Relaxed crystal structures

CuNi2Te4 (Fd-3m), relaxed in r2SCAN:
{"group": "Fd-3m", "origin": 2, "cell": {"a": 10.805}, "sites": [["Cu", "8a", 0.125, 0.125, 0.125], ["Ni", "16d", 0.5, 0.5, 0.5], ["Te", "32e", 0.2609, 0.2609, 0.2609]]}

CuInSiTe4 (I-4), relaxed in r2SCANh:
{"group": "I-4", "cell": {"a": 6.266, "c": 11.251}, "sites": [["Cu", "2a", 0, 0, 0], ["In", "2b", 0, 0, 0.5], ["Si", "2c", 0, 0.5, 0.25], ["Te", "8g", 0.2308, 0.2391, 0.1372]]}

CuHg2AlTe4 (I-4), relaxed in r2SCAN:
{"group": "I-4", "cell": {"a": 6.32, "c": 12.464}, "sites": [["Hg", "2a", 0, 0, 0], ["Hg", "2c", 0, 0.5, 0.25], ["Cu", "2d", 0, 0.5, 0.75], ["Al", "2b", 0, 0, 0.5], ["Te", "8g", 0.2829, 0.2464, 0.1277]]}
